Relaxed structures from a DFT study of Se on Ru's site at the coherent twin boundary on (111) in Ru (Fm-3m)

They can include metastable forms and reference structures, such as a clean host or a free molecule. Learned potentials proposed many of the starting structures, and made any amorphous part.

A guest at one site (Ru191Se), relaxed in r2SCAN:
192
Lattice="8.0305 -4.6364 0 0 9.2729 0 0 0 34.8831" pbc="T T T"
Ru 4.015 -2.318 0.041
Ru 6.658 -2.259 0.041
Se 0 0 0.041
Ru 2.745 0 0.041
Ru 5.354 0 0.041
Ru 4.015 2.318 0.041
Ru 6.658 2.259 0.041
Ru 1.373 2.377 0.041
Ru 0 4.636 0.041
Ru 2.677 4.636 0.041
Ru 5.285 4.636 0.041
Ru 1.373 6.896 0.041
Ru 5.368 -3.099 2.223
Ru 4.012 -0.78 2.24
Ru 6.7 -0.772 2.24
Ru 2.662 1.537 2.223
Ru 5.349 1.552 2.24
Ru 1.33 3.864 2.24
Ru 4.019 3.856 2.24
Ru 0 6.199 2.223
Ru 2.681 6.189 2.24
Ru 1.375 -0.794 2.289
Ru 0 1.588 2.289
Ru 6.655 3.842 2.289
Ru 6.698 -3.867 4.413
Ru 2.672 -1.543 4.376
Ru 5.351 -1.538 4.412
Ru 1.333 0.769 4.413
Ru 4.023 0.771 4.412
Ru 6.687 0.767 4.412
Ru 0 3.086 4.376
Ru 2.679 3.098 4.412
Ru 5.358 3.094 4.376
Ru 1.344 5.403 4.412
Ru 4.007 5.408 4.412
Ru 0 7.734 4.413
Ru 4.023 -2.323 6.636
Ru 6.688 -2.318 6.634
Ru 0 0 6.634
Ru 2.679 0.003 6.634
Ru 5.354 0 6.619
Ru 1.343 2.319 6.634
Ru 4.008 2.314 6.636
Ru 6.694 2.314 6.634
Ru 0 4.645 6.636
Ru 2.677 4.636 6.619
Ru 5.351 4.64 6.634
Ru 1.337 6.951 6.634
Ru 5.354 -3.091 8.766
Ru 1.339 -0.773 8.769
Ru 4.016 -0.773 8.768
Ru 6.692 -0.772 8.768
Ru 0 1.546 8.769
Ru 2.677 1.545 8.766
Ru 5.353 1.545 8.768
Ru 1.339 3.865 8.768
Ru 4.015 3.863 8.768
Ru 6.692 3.863 8.769
Ru 0 6.182 8.766
Ru 2.678 6.181 8.768
Ru 4.013 -2.317 10.904
Ru 6.693 -2.317 10.903
Ru 0 0 10.905
Ru 2.677 -0.001 10.903
Ru 5.354 0 10.899
Ru 1.338 2.319 10.903
Ru 4.017 2.319 10.904
Ru 6.691 2.318 10.903
Ru 0 4.634 10.904
Ru 2.677 4.636 10.899
Ru 5.353 4.635 10.903
Ru 1.34 6.955 10.903
Ru 6.692 -3.864 13.128
Ru 2.676 -1.545 13.128
Ru 5.353 -1.546 13.129
Ru 1.339 0.773 13.128
Ru 4.015 0.774 13.129
Ru 6.693 0.772 13.129
Ru 0 3.09 13.128
Ru 2.678 3.09 13.129
Ru 5.354 3.091 13.128
Ru 1.337 5.409 13.129
Ru 4.015 5.41 13.129
Ru 0 7.727 13.128
Ru 5.353 -3.091 15.292
Ru 1.338 -0.773 15.293
Ru 4.016 -0.773 15.293
Ru 6.692 -0.772 15.293
Ru 0 1.545 15.293
Ru 2.677 1.546 15.292
Ru 5.353 1.545 15.293
Ru 1.339 3.864 15.293
Ru 4.015 3.864 15.293
Ru 6.692 3.864 15.293
Ru 0 6.182 15.292
Ru 2.677 6.181 15.293
Ru 4.015 -2.318 17.482
Ru 6.692 -2.318 17.482
Ru 0 0 17.482
Ru 2.677 0 17.482
Ru 5.354 0 17.482
Ru 1.338 2.318 17.482
Ru 4.015 2.318 17.482
Ru 6.692 2.318 17.482
Ru 0 4.636 17.482
Ru 2.677 4.636 17.482
Ru 5.354 4.636 17.482
Ru 1.338 6.955 17.482
Ru 6.692 -3.864 19.671
Ru 2.677 -1.546 19.673
Ru 5.353 -1.545 19.672
Ru 1.338 0.773 19.671
Ru 4.016 0.773 19.672
Ru 6.692 0.772 19.672
Ru 0 3.091 19.673
Ru 2.677 3.092 19.672
Ru 5.353 3.091 19.673
Ru 1.339 5.409 19.672
Ru 4.015 5.409 19.672
Ru 0 7.728 19.671
Ru 5.354 -3.091 21.837
Ru 1.339 -0.773 21.836
Ru 4.015 -0.774 21.836
Ru 6.693 -0.772 21.836
Ru 0 1.546 21.836
Ru 2.676 1.545 21.837
Ru 5.353 1.546 21.836
Ru 1.337 3.864 21.836
Ru 4.015 3.863 21.836
Ru 6.692 3.864 21.836
Ru 0 6.182 21.837
Ru 2.678 6.183 21.836
Ru 4.017 -2.319 24.06
Ru 6.691 -2.318 24.062
Ru 0 0 24.06
Ru 2.677 0.001 24.062
Ru 5.354 0 24.066
Ru 1.34 2.318 24.062
Ru 4.013 2.317 24.06
Ru 6.693 2.317 24.062
Ru 0 4.639 24.06
Ru 2.677 4.636 24.066
Ru 5.353 4.638 24.062
Ru 1.338 6.953 24.062
Ru 6.692 -3.863 26.196
Ru 2.677 -1.545 26.198
Ru 5.353 -1.545 26.197
Ru 1.339 0.773 26.196
Ru 4.016 0.773 26.197
Ru 6.692 0.772 26.197
Ru 0 3.091 26.198
Ru 2.678 3.091 26.197
Ru 5.354 3.091 26.198
Ru 1.339 5.408 26.197
Ru 4.015 5.409 26.197
Ru 0 7.727 26.196
Ru 4.008 -2.314 28.329
Ru 6.694 -2.314 28.33
Ru 0 0 28.331
Ru 2.679 -0.003 28.33
Ru 5.354 0 28.345
Ru 1.337 2.322 28.33
Ru 4.023 2.323 28.329
Ru 6.688 2.318 28.33
Ru 0 4.628 28.329
Ru 2.677 4.636 28.345
Ru 5.351 4.633 28.33
Ru 1.343 6.954 28.33
Ru 5.358 -3.094 30.588
Ru 1.333 -0.769 30.552
Ru 4.023 -0.771 30.552
Ru 6.687 -0.767 30.552
Ru 0 1.539 30.552
Ru 2.672 1.543 30.588
Ru 5.351 1.538 30.552
Ru 1.344 3.87 30.552
Ru 4.007 3.865 30.552
Ru 6.698 3.867 30.552
Ru 0 6.187 30.588
Ru 2.679 6.174 30.552
Ru 6.655 -3.842 32.676
Ru 5.349 -1.552 32.725
Ru 2.662 -1.537 32.742
Ru 1.375 0.794 32.676
Ru 4.012 0.78 32.725
Ru 6.7 0.772 32.725
Ru 0 3.074 32.742
Ru 2.681 3.084 32.725
Ru 5.368 3.099 32.742
Ru 1.33 5.409 32.725
Ru 4.019 5.417 32.725
Ru 0 7.685 32.676
